Relaxed structures: amorphous As49Te40Se11

A learned potential made each cell by melting and quenching, and DFT then relaxed it at 0 K.

A cell of the glass, with its volume free (As48Se11Te39), relaxed in r2SCAN+rVV10:
98
Lattice="14.4186 0 0 0 14.4186 0 0 0 14.4186" pbc="T T T"
Te 13.439 2.383 0.102
Te 0.969 9.76 0.166
As 2.424 7.582 0.343
As 8.552 6.16 0.538
Te 4.675 11.054 0.573
Te 10.941 4.976 0.807
Te 9.25 8.65 1.041
As 4.57 8.495 1.288
Te 7.848 2.181 1.458
Te 4.922 5.297 1.554
Te 12.672 11.478 1.723
Se 8.869 11.961 2.048
Se 1.415 6.851 2.421
Te 1.954 12.708 2.412
Te 2.973 0.841 2.544
As 7.282 5.709 2.721
Se 13.888 3.642 3.024
As 13.908 13.48 3.008
Se 10.983 0.55 3.23
As 7.093 8.165 3.205
As 10.768 8.705 3.221
As 3.494 4.092 3.395
As 10.723 11.201 3.428
Se 5.761 12.901 3.52
As 1.155 8.92 3.571
As 8.671 1.102 3.672
Te 9.983 4.558 4.042
As 8.091 13.096 4.003
As 14.186 1.83 4.44
As 5.401 2.905 4.471
As 3.323 9.755 4.681
Te 12.484 5.41 4.937
As 8.955 8.031 4.861
As 3.651 1.265 5.089
Te 5.314 8.038 5.249
As 11.825 1.587 5.254
Te 14.159 12.607 5.466
Te 3.063 5.398 5.645
As 0.546 7.737 5.656
As 5.269 13.91 5.656
Te 7.717 10.014 6.17
Te 12.74 9.124 6.294
As 7.117 5.715 6.372
As 3.372 12.501 6.391
As 9.146 4.277 6.523
As 5.207 4.026 6.709
Se 2.189 9.168 6.749
As 12.23 14.015 6.657
Te 0.75 2.924 6.782
As 11.289 7.002 6.833
As 7.622 2.335 6.925
Te 10.193 11.118 7.134
Te 8.86 14.387 7.342
As 2.481 14.241 7.969
Te 4.731 11.077 8.102
Te 13.442 1.185 8.318
As 0.623 5.631 8.259
Se 12.45 5.72 8.649
As 7.557 6.315 8.794
Te 14.409 11.616 8.818
Te 4.725 0.778 8.887
Se 7.635 3.117 9.203
As 7.866 8.842 9.173
As 10.253 9.492 9.246
As 6.174 12.987 9.243
Te 5.048 6.723 9.437
As 9.985 2.559 9.538
Se 0.817 7.719 9.704
As 2.096 12.702 9.876
As 9.121 0.29 9.985
Te 1.327 3.938 10.098
As 11.086 13.213 10.169
As 12.919 7.505 10.331
As 9.434 11.39 10.675
Te 4.569 4.41 11.024
As 5.522 9.948 11.103
As 0.817 14.398 11.295
Te 14.09 10.596 11.369
Te 8.586 7.875 11.609
Te 5.416 12.501 11.736
Se 3.38 9.139 11.81
Te 12.722 2.068 11.866
Te 10.171 3.524 11.979
As 1.086 5.668 12.146
As 13.029 5.693 12.061
As 6.415 1.425 12.223
Te 7.065 4.013 12.498
As 11.491 13.546 12.616
As 13.919 12.821 12.738
Te 10.533 11.091 13.034
As 7.004 9.488 13.083
As 2.756 11.055 13.117
Te 2.405 0.051 13.439
Te 4.132 2.192 13.378
Se 5.819 7.54 13.848
Te 7.866 0.131 13.996
Te 1.235 4.082 14.225
Te 12.475 7.066 14.199

A cell of the glass, with its volume free (As50Se11Te41), relaxed in r2SCAN+rVV10:
102
Lattice="14.6144 0 0 0 14.6144 0 0 0 14.6144" pbc="T T T"
Te 10.243 0.317 0.133
As 8.346 9.217 0.377
Te 1.749 1.369 0.459
As 11.687 7.006 0.493
Se 13.64 12.85 0.454
Te 4.476 6.644 0.977
As 1.924 7.266 1.014
Te 6.112 0.804 1.289
Te 13.619 1.967 1.325
Te 14.601 4.625 1.318
Te 5.729 3.528 1.56
Te 5.624 11.919 1.846
Se 10.553 10.34 2.203
As 14.174 11.243 2.216
As 11.915 8.419 2.559
Te 5.753 8.729 2.648
As 3.404 10.135 2.592
Te 11.253 3.662 2.757
Te 8.328 6.446 2.769
Te 1.533 12.724 2.993
As 3.615 3.723 3.209
Te 11.973 12.681 3.215
Te 1.553 8.259 3.39
Te 2.56 1.339 3.522
Te 9.112 2.062 3.574
As 10.618 6.875 3.976
Te 5.293 12.642 4.504
Te 13.338 0.231 4.589
As 13.738 5.751 4.576
Te 8.057 10.119 4.6
Te 5.006 6.773 4.715
As 3.057 11.285 4.743
As 12.578 3.579 5.075
As 7.401 5.757 5.151
Se 1.269 4.889 5.289
As 9.094 13.542 5.252
Te 4.75 3.309 5.647
As 10.091 8.642 5.624
As 11.084 12.071 5.684
Se 13.865 9.502 5.837
As 10.126 1.189 5.856
As 2.886 1.58 6.187
As 0.898 2.971 6.72
Te 12.613 6.964 6.702
Te 4.697 8.918 6.697
As 12.393 13.813 6.846
Te 10.93 4.581 6.865
As 8.427 7.28 6.888
As 7.224 9.483 7.034
As 14.565 12.728 7.345
Se 8.123 12.971 7.382
As 6.832 0.394 7.485
As 3.248 5.81 7.545
As 1.66 9.644 7.523
Se 8.669 1.959 7.61
Te 3.545 13.197 7.641
As 13.974 10.4 8.048
As 5.584 5.95 8.566
Te 1.387 7.344 8.72
Te 2.124 3.859 8.897
Te 3.802 10.779 9.019
Te 10.342 10.138 9.062
As 0.373 1.082 9.472
Se 6.016 3.772 9.563
Se 14.522 13.311 9.701
As 12.648 1.838 9.799
Te 3.707 0.182 9.874
As 12.969 4.287 9.948
Te 10.844 7.586 9.974
As 4.961 7.789 10.105
Te 6.454 14.415 10.053
Te 10.051 13.887 10.32
Se 10.51 4.128 10.437
As 8.465 6.56 10.567
As 7.168 8.667 10.878
As 8.923 11.56 10.917
Te 14.294 7.575 11.629
As 0.763 1.368 11.951
As 1.274 3.81 11.986
As 6.04 3.766 11.975
Te 3.753 6.485 12.038
As 2.112 8.584 12.01
As 7.56 1.747 12.062
As 12.929 1.803 12.315
As 13.494 4.296 12.389
Se 4.157 2.353 12.588
As 11.382 13.698 12.608
As 10.633 4.442 12.825
As 10.561 11.307 12.784
Te 0.365 12.361 12.85
As 8.702 6.078 13.017
Se 7.051 12.489 13.06
As 5.717 0.473 13.299
Te 6.437 8.259 13.407
Te 2.905 13.032 13.441
As 10.077 8.099 13.583
Te 4.294 10.514 13.593
Te 13.486 8.663 14.073
Te 8.984 2.725 14.233
As 1.89 9.416 14.315
As 2.06 3.869 14.427
As 8.788 11.692 14.496

A cell of the glass, with its volume free (As48Se11Te39), relaxed in r2SCAN+rVV10:
98
Lattice="14.492 0 0 0 14.492 0 0 0 14.492" pbc="T T T"
Te 0.204 8.95 0.011
Te 12.305 7.542 0.088
As 11.392 3.304 0.314
As 4.668 4.551 0.487
Te 8.516 5.149 1.055
As 5.819 9.243 1.185
Se 3.466 8.728 1.441
As 8.481 11.588 1.463
Te 2.417 11.668 1.564
Te 6.685 0.828 1.671
Te 1.902 14.439 1.825
As 5.936 11.566 1.968
As 1.718 3.459 2.246
Se 1.618 5.853 2.254
Se 4.137 3.206 2.525
As 11.994 13.637 2.587
As 13.497 1.165 2.667
Te 11.609 3.05 2.919
Te 7.031 6.131 3.124
As 11.237 9.48 3.302
As 13.279 6.265 3.429
Te 8.693 10.049 3.573
Te 14.445 8.642 3.714
As 5.488 14.239 3.796
As 3.233 0.788 3.883
As 3.229 8.66 3.918
As 3.197 6.172 4.047
Te 9.882 14.305 3.991
Te 13.433 12.47 4.47
Te 11.036 7.179 4.611
Te 5.567 11.263 4.572
As 1.125 3.189 4.679
As 8.204 4.33 4.688
Se 5.449 8.674 4.853
As 14.171 1.222 5.099
As 11.619 10.855 5.361
Se 6.659 0.882 5.546
As 6.086 3.248 5.471
As 14.154 5.013 5.46
As 9.51 12.181 5.534
As 1.63 14.103 5.57
Te 10.74 2.548 6.078
As 1.733 6.243 6.105
Te 14.051 8.761 6.507
Te 2.993 3.945 6.917
As 8.156 5.548 6.854
Te 8.606 9.333 7.292
As 1.973 9.363 7.283
Se 2.944 0.592 7.37
Te 10.642 4.902 7.531
Te 14.375 12.685 7.598
Se 6.832 12.949 7.749
As 6.923 3.58 7.793
Te 10.731 13.087 8.015
Te 3.969 12.248 8.242
Te 13.759 2.189 8.277
Te 9.701 1.121 8.397
Te 11.136 9.716 8.353
Te 4.898 5.047 8.709
As 1.814 2.21 8.879
As 1.499 11.187 8.911
As 2.332 7.566 9.008
As 7.489 11.115 9.019
Te 14.401 6.452 9.139
Te 5.127 9.83 9.184
Se 10.684 7.089 10.563
Te 4.322 14.39 10.739
As 13.127 1.547 10.768
As 0.944 4.622 10.76
As 10.126 9.405 10.786
As 6.611 13.057 11.039
Te 8.396 0.453 11.106
As 2.37 8.989 11.08
Te 1.038 0.651 11.406
As 13.198 3.903 11.616
Te 9.316 3.961 11.64
Se 11.15 12.571 11.674
As 6.76 4.514 11.915
As 12.15 10.343 11.885
As 0.232 8.015 12.011
Se 7.237 6.858 12.186
Te 3.777 7.056 12.27
As 0.105 12.729 12.295
As 5.351 1.48 12.633
As 9.613 6.436 12.611
As 1.422 5.97 12.816
Te 3.304 3.061 13.249
Te 5.526 10.324 13.255
Te 2.474 11.872 13.286
As 6.78 12.726 13.504
Te 10.259 1.147 13.694
Te 8.875 9.791 13.96
As 11.258 13.134 14.03
Te 13.899 3.361 14.079
As 6.814 3.543 14.294
As 11.474 10.032 14.298
Se 13.677 13.402 14.358
As 5.02 14.272 14.401

A cell of the glass, with its volume free (As50Se11Te41), relaxed in r2SCAN+rVV10:
102
Lattice="14.6538 0 0 0 14.6538 0 0 0 14.6538" pbc="T T T"
Te 10.482 12.03 0.169
Se 10.691 1.913 0.744
Te 3.891 7.978 0.678
As 14.529 7.023 0.908
As 2.378 3.035 1.036
Te 8.363 7.215 0.964
As 2.72 12.119 1.037
As 5.139 11.422 1.073
Te 13.848 4.052 1.231
Se 0.157 9.5 1.334
As 12.172 6.349 1.376
As 14.222 13.024 1.51
Se 14.077 0.769 1.592
Se 3.629 1.161 1.911
As 6.296 5.819 2.094
Te 7.059 3.259 2.293
As 11.98 12.278 2.374
Te 11.45 8.918 2.486
Te 3.159 4.852 2.804
Te 8.657 14.391 2.948
Te 3.634 9.161 3.176
As 0.359 6.649 3.306
Te 7.679 10.469 3.331
As 11.294 14.515 3.301
As 8.887 8.081 3.379
As 9.378 3.262 3.526
As 0.962 9.078 3.516
Te 0.053 12.443 4.055
Se 6.523 6.761 4.212
Se 12.331 2.963 4.311
Te 12.768 7.489 4.533
As 9.7 5.444 4.699
Te 0.18 2.26 4.793
Te 5.554 14.097 4.803
Te 2.669 12.046 4.937
As 1.719 4.38 4.99
As 10.897 11.3 5.425
As 7.995 14.433 5.438
As 8.47 2.285 5.587
As 8.417 11.218 5.74
Te 3.144 2.303 5.754
As 6.557 3.845 5.944
Te 11.413 13.84 5.864
As 11.643 4.486 6.022
As 2.421 7.817 6.473
As 8.412 5.28 6.849
As 10.708 8.174 6.822
Te 5.06 10.431 6.761
Te 8.158 8.915 7.045
As 4.01 5.994 7.1
Te 13.959 10.057 7.072
As 9.856 3.316 7.381
Te 2.827 13.771 7.537
As 11.44 10.386 7.649
Te 0.448 6.655 7.811
As 0.174 13.511 7.801
Se 5.838 2.819 8.045
As 2.877 9.708 8.057
As 14.532 2.491 8.209
As 5.488 12.662 8.212
As 2.37 2.689 8.265
As 2.407 5.14 8.767
As 5.47 7.101 8.809
Te 8.09 12.891 8.903
Te 11.337 6.928 8.987
As 0.078 11.431 9.208
Se 14.416 0.444 9.546
As 7.176 4.049 9.638
Te 10.071 1.437 9.946
Te 8.246 9.834 10.052
Se 14.279 3.904 10.185
Te 3.712 8.475 10.163
As 12.558 12.096 10.202
Te 3.508 14.467 10.408
As 5.211 5.264 10.481
As 4.767 12.167 10.58
Te 8.807 7.173 10.771
As 7.148 2.092 11.155
As 1.696 3.308 11.353
As 11.986 9.975 11.424
As 6.953 13.119 11.405
Te 10.533 3.644 11.539
Te 14.429 9.019 11.696
Te 13.368 6.478 11.918
Te 10.23 14.339 12.168
Te 4.732 2.046 12.337
Te 6.4 6.593 12.396
Te 13.908 12.916 12.352
Te 7.853 10.986 12.697
Te 1.867 5.509 12.827
As 8.374 3.203 13.005
Se 0.932 1.788 13.08
Se 2.508 11.284 13.417
As 13.521 2.987 13.508
Te 11.151 6.694 13.626
As 12.667 10.981 13.645
As 4.575 10.028 13.746
As 8.894 0.996 14.024
Te 4.178 4.377 14.081
As 12.578 0.829 14.327
Te 5.782 13.609 14.336
As 3.269 14.344 14.65

A cell of the glass, with its volume free (As48Se11Te39), relaxed in r2SCAN+rVV10:
98
Lattice="14.4832 0 0 0 14.4832 0 0 0 14.4832" pbc="T T T"
Te 8.621 6.105 0.173
Te 0.701 11.293 0.332
As 1.795 3.493 0.494
Te 13.312 1.525 0.671
As 5.302 5.739 0.699
Te 13.398 5.725 0.827
Te 3.256 11.743 1.228
As 6.199 0.074 1.321
Te 2.734 5.642 1.664
As 4.145 9.307 1.843
Te 11.149 11.322 1.875
Se 5.597 2.354 2.067
As 0.228 14.348 2.137
As 8.485 0.238 2.205
As 12.636 3.581 2.164
Te 12.2 8.809 2.586
As 7.939 2.627 2.679
Se 2.353 0.865 2.76
Te 9.655 6.05 2.78
Te 6.073 10.661 2.977
Se 6.152 7.194 3.312
As 7.968 8.78 3.319
Se 11.423 0.323 3.453
Te 1.659 8.983 3.661
Se 9.537 11.581 3.81
As 7.45 5.311 4.062
As 14.07 3.458 4.196
As 14.085 5.903 4.295
As 13.62 0.019 4.373
Te 13.696 11.885 4.424
Te 2.322 3.655 4.526
Te 4.837 13.871 4.645
As 8.091 14.292 4.639
As 3.207 7.138 4.719
Se 8.123 2.198 5.063
As 2.3 14.366 5.057
As 12.099 8.901 5.221
As 10.385 13.508 5.185
Te 11.889 6.282 5.753
As 7.487 8.631 5.822
As 1.487 5.802 5.944
Te 0.176 8.858 6.087
As 8.001 6.232 6.299
Se 3.73 8.835 6.361
Te 5.662 12.229 6.724
Te 2.234 1.938 6.757
As 14.125 11.721 7.021
Te 12.071 3.061 7.118
Te 5.53 5.411 7.126
Te 2.248 12.12 7.138
Te 9.452 9.623 7.251
As 7.504 13.963 7.501
As 6.178 1.568 7.988
As 5.186 7.846 8.021
Se 13.228 13.812 7.951
Te 10.143 1.479 8.291
As 8.09 3.186 8.354
As 0.138 5.632 8.876
Te 7.368 10.258 9.094
As 11.495 12.619 9.131
Te 2.564 4.7 9.346
Te 12.585 10.163 9.44
Te 13.383 3.432 9.559
As 1.876 11.258 9.601
Te 10.492 6.826 9.787
Te 7.854 12.828 9.9
Te 3.444 7.691 10.012
As 4.131 10.35 10.134
As 2.017 13.705 10.127
As 4.482 13.406 10.226
Te 5.533 1.34 10.535
As 7.771 3.594 10.797
Te 8.01 6.236 10.816
As 14.1 7.186 10.768
As 12.828 12.878 11.2
As 10.004 0.745 11.376
Te 1.896 2.373 11.432
As 10.725 9.895 11.386
As 10.138 3.213 11.465
Se 12.394 0.718 11.69
As 12.078 6.208 11.83
As 1.456 6.28 12.22
As 1.304 10.061 12.58
As 3.801 10.578 12.55
Te 4.686 4.963 12.735
As 4.285 13.058 12.681
Te 1.322 14.274 12.682
Se 11.214 11.906 12.755
Te 11.984 8.502 13.185
Te 6.894 12.402 13.21
As 0.159 4.401 13.326
As 7.139 0.512 13.529
As 3.622 2.683 13.467
As 9.619 0.394 13.865
Se 1.495 8.034 13.925
Te 9.973 2.988 14.122
As 5.129 8.103 14.248
Te 7.694 8.738 14.441

A cell of the glass, with its volume free (As50Se11Te41), relaxed in r2SCAN+rVV10:
102
Lattice="14.6578 0 0 0 14.6578 0 0 0 14.6578" pbc="T T T"
Te 13.009 10.874 0.013
As 3.283 4.418 0.19
Te 3.411 8.561 0.21
Te 1.092 13.032 0.347
As 13.974 4.71 0.71
As 6.769 9.812 0.824
Te 8.705 3.188 0.978
As 11.038 1.825 1.061
As 10.359 9.56 1.204
As 9.689 12.01 1.529
Se 7.262 12.07 1.585
Te 4.866 2.915 1.681
As 1.093 2.955 1.764
Te 2.503 6.415 1.794
As 2.957 1.194 1.85
Te 10.801 6.16 2.205
Te 13.734 7.498 2.163
Se 8.316 8.694 2.289
As 14.126 10.079 2.276
As 14.099 1.284 2.445
As 4.894 9.265 2.41
Te 3.423 11.39 2.911
As 12.282 2.913 2.974
Te 12.878 13.2 2.985
As 9.105 4.398 3.318
Te 6.873 5.716 3.647
Te 12.203 10.661 4.011
Te 1.946 4.173 4.118
As 5.72 14.013 4.373
Te 6.743 10.512 4.575
As 1.9 14.141 4.706
As 0.177 1.296 4.787
Se 11.339 1.607 4.765
As 14.19 5.027 4.797
As 3.893 1.004 4.892
As 4.616 11.946 5.221
As 0.012 7.435 5.337
As 12.211 7.893 5.266
As 12.888 14.459 5.271
Te 5.654 3.934 5.52
Te 9.38 13.502 5.502
Te 7.945 2.208 5.575
Se 11.178 5.649 5.628
Te 3.511 6.583 5.616
As 6.532 8.349 6.101
Se 8.966 8.5 6.069
Te 0.812 11.168 6.465
As 6.976 14.577 6.483
As 1.252 13.71 7.048
As 9.422 6.389 7.089
Te 13.688 4.007 7.187
Te 10.086 11.652 7.398
Te 4.319 1.21 7.464
As 12.467 8.724 7.637
Se 14.619 7.61 7.778
Te 4.714 6.027 8.02
Te 1.453 3.151 8.13
As 6.285 9.656 8.188
As 3.452 13.271 8.184
As 12.469 12.473 8.351
As 9.865 3.283 8.477
Te 12.364 0.417 8.73
As 4.124 8.617 8.784
As 9.774 0.832 8.925
As 11.022 7.097 8.874
Te 1.943 10.819 8.931
Te 7.311 3.34 9.171
Te 6.462 12.726 9.635
As 7.466 8.001 9.65
Se 9.709 8.908 9.812
Te 2.005 5.176 9.938
Te 3.035 14.318 10.595
Se 10.795 3.643 10.706
Te 9.008 12.672 10.693
Te 12.435 11.433 10.816
As 5.652 0.136 11.087
As 0.144 12.56 11.142
Te 14.177 4.867 11.25
As 10.446 1.286 11.289
Te 0.692 8.565 11.346
As 4.304 8.635 11.317
As 3.629 11.083 11.389
Se 6.658 9.223 11.577
As 7.686 3.694 11.729
Te 5.053 3.415 11.831
As 1.372 10.799 12.531
Se 8.35 1.527 12.574
Te 11.822 7.289 12.915
Te 0.963 1.494 13.002
As 8.003 12.191 13.057
As 14.101 13.965 13.23
Te 4.874 5.784 13.315
As 9.94 9.114 13.424
As 6.145 13.88 13.373
As 0.65 5.638 13.509
Te 8.275 7.042 13.531
Te 4.617 11.773 13.716
As 14.306 7.953 13.763
Te 12.493 3.1 13.916
Se 9.983 13.109 14.045
As 2.881 0.186 14.254
As 10.195 5.367 14.4
